Relaxed crystal structures

BaNi5InP2 (P4/mmm), relaxed in r2SCAN:
{"group": "P4/mmm", "cell": {"a": 3.958, "c": 9.104}, "sites": [["Ba", "1a", 0, 0, 0], ["Ni", "1d", 0.5, 0.5, 0.5], ["Ni", "4i", 0, 0.5, 0.3147], ["In", "1b", 0, 0, 0.5], ["P", "2h", 0.5, 0.5, 0.2155]]}

BaIr6P2 (P4/mmm), relaxed in r2SCAN:
{"group": "P4/mmm", "cell": {"a": 3.893, "c": 10.27}, "sites": [["Ba", "1a", 0, 0, 0], ["Ir", "1d", 0.5, 0.5, 0.5], ["Ir", "4i", 0, 0.5, 0.3131], ["Ir", "1b", 0, 0, 0.5], ["P", "2h", 0.5, 0.5, 0.1841]]}

BaVIr5P2 (P4/mmm), relaxed in PBE:
{"group": "P4/mmm", "cell": {"a": 3.923, "c": 10.138}, "sites": [["Ba", "1a", 0, 0, 0], ["V", "1d", 0.5, 0.5, 0.5], ["Ir", "4i", 0, 0.5, 0.3174], ["Ir", "1b", 0, 0, 0.5], ["P", "2h", 0.5, 0.5, 0.1832]]}

BaVIr5P2 (P4/mmm), relaxed in r2SCAN:
{"group": "P4/mmm", "cell": {"a": 3.901, "c": 10.071}, "sites": [["Ba", "1a", 0, 0, 0], ["Ir", "1d", 0.5, 0.5, 0.5], ["Ir", "4i", 0, 0.5, 0.3165], ["V", "1b", 0, 0, 0.5], ["P", "2h", 0.5, 0.5, 0.1845]]}

BaCrIr5P2 (P4/mmm), relaxed in r2SCAN:
{"group": "P4/mmm", "cell": {"a": 3.894, "c": 10.088}, "sites": [["Ba", "1a", 0, 0, 0], ["Ir", "1d", 0.5, 0.5, 0.5], ["Ir", "4i", 0, 0.5, 0.3155], ["Cr", "1b", 0, 0, 0.5], ["P", "2h", 0.5, 0.5, 0.1846]]}

BaOsIr5P2 (P4/mmm), relaxed in PBE:
{"group": "P4/mmm", "cell": {"a": 3.908, "c": 10.316}, "sites": [["Ba", "1a", 0, 0, 0], ["Ir", "1d", 0.5, 0.5, 0.5], ["Ir", "4i", 0, 0.5, 0.3143], ["Os", "1b", 0, 0, 0.5], ["P", "2h", 0.5, 0.5, 0.1822]]}

BaReIr5P2 (P4/mmm), relaxed in r2SCAN:
{"group": "P4/mmm", "cell": {"a": 3.891, "c": 10.305}, "sites": [["Ba", "1a", 0, 0, 0], ["Ir", "1d", 0.5, 0.5, 0.5], ["Ir", "4i", 0, 0.5, 0.3166], ["Re", "1b", 0, 0, 0.5], ["P", "2h", 0.5, 0.5, 0.1846]]}

BaRe2Ir4P2 (P4/mmm), relaxed in r2SCAN:
{"group": "P4/mmm", "cell": {"a": 3.896, "c": 10.263}, "sites": [["Ba", "1a", 0, 0, 0], ["Re", "1d", 0.5, 0.5, 0.5], ["Ir", "4i", 0, 0.5, 0.3152], ["Re", "1b", 0, 0, 0.5], ["P", "2h", 0.5, 0.5, 0.1824]]}

BaOs2Ir4P2 (P4/mmm), relaxed in r2SCAN:
{"group": "P4/mmm", "cell": {"a": 3.877, "c": 10.325}, "sites": [["Ba", "1a", 0, 0, 0], ["Os", "1d", 0.5, 0.5, 0.5], ["Ir", "4i", 0, 0.5, 0.3171], ["Os", "1b", 0, 0, 0.5], ["P", "2h", 0.5, 0.5, 0.1833]]}

BaOsIr5P2 (P4/mmm), relaxed in r2SCAN:
{"group": "P4/mmm", "cell": {"a": 3.882, "c": 10.314}, "sites": [["Ba", "1a", 0, 0, 0], ["Ir", "1d", 0.5, 0.5, 0.5], ["Ir", "4i", 0, 0.5, 0.3154], ["Os", "1b", 0, 0, 0.5], ["P", "2h", 0.5, 0.5, 0.1846]]}

BaReIr5P2 (I4/mmm), no spin, relaxed in r2SCAN:
{"group": "I4/mmm", "cell": {"a": 3.893, "c": 41.191}, "sites": [["Ba", "4e", 0, 0, 0.1699], ["Re", "4e", 0, 0, 0.0479], ["Ir", "4c", 0, 0.5, 0], ["Ir", "4e", 0, 0, 0.4549], ["Ir", "8g", 0, 0.5, 0.0925], ["Ir", "4d", 0, 0.5, 0.25], ["P", "4e", 0, 0, 0.3747], ["P", "4e", 0, 0, 0.2815]]}

BaOs2Ir4P2 (I4/mmm), no spin, relaxed in r2SCAN:
{"group": "I4/mmm", "cell": {"a": 3.893, "c": 41.018}, "sites": [["Ba", "4e", 0, 0, 0.1694], ["Os", "4e", 0, 0, 0.0465], ["Os", "4c", 0, 0.5, 0], ["Ir", "4e", 0, 0, 0.4555], ["Ir", "8g", 0, 0.5, 0.0929], ["Ir", "4d", 0, 0.5, 0.25], ["P", "4e", 0, 0, 0.3753], ["P", "4e", 0, 0, 0.2817]]}

Ba2Os3Ir9P4 (I4mm), relaxed in r2SCAN:
{"group": "I4mm", "cell": {"a": 3.883, "c": 41.225}, "sites": [["Ba", "2a", 0, 0, 0.1698], ["Ba", "2a", 0, 0, 0.8305], ["Os", "2a", 0, 0, 0.0472], ["Os", "2a", 0, 0, 0.9527], ["Os", "2a", 0, 0, 0.4551], ["Ir", "2a", 0, 0, 0.5461], ["Ir", "4b", 0, 0.5, 0], ["Ir", "4b", 0, 0.5, 0.0929], ["Ir", "4b", 0, 0.5, 0.9079], ["Ir", "4b", 0, 0.5, 0.2502], ["P", "2a", 0, 0, 0.3748], ["P", "2a", 0, 0, 0.6256], ["P", "2a", 0, 0, 0.2818], ["P", "2a", 0, 0, 0.7186]]}

BaFe2P2 (I4/mmm), relaxed in PBE:
{"group": "I4/mmm", "cell": {"a": 3.816, "c": 12.309}, "sites": [["Ba", "2a", 0, 0, 0], ["Fe", "4d", 0, 0.5, 0.25], ["P", "4e", 0, 0, 0.3392]]}
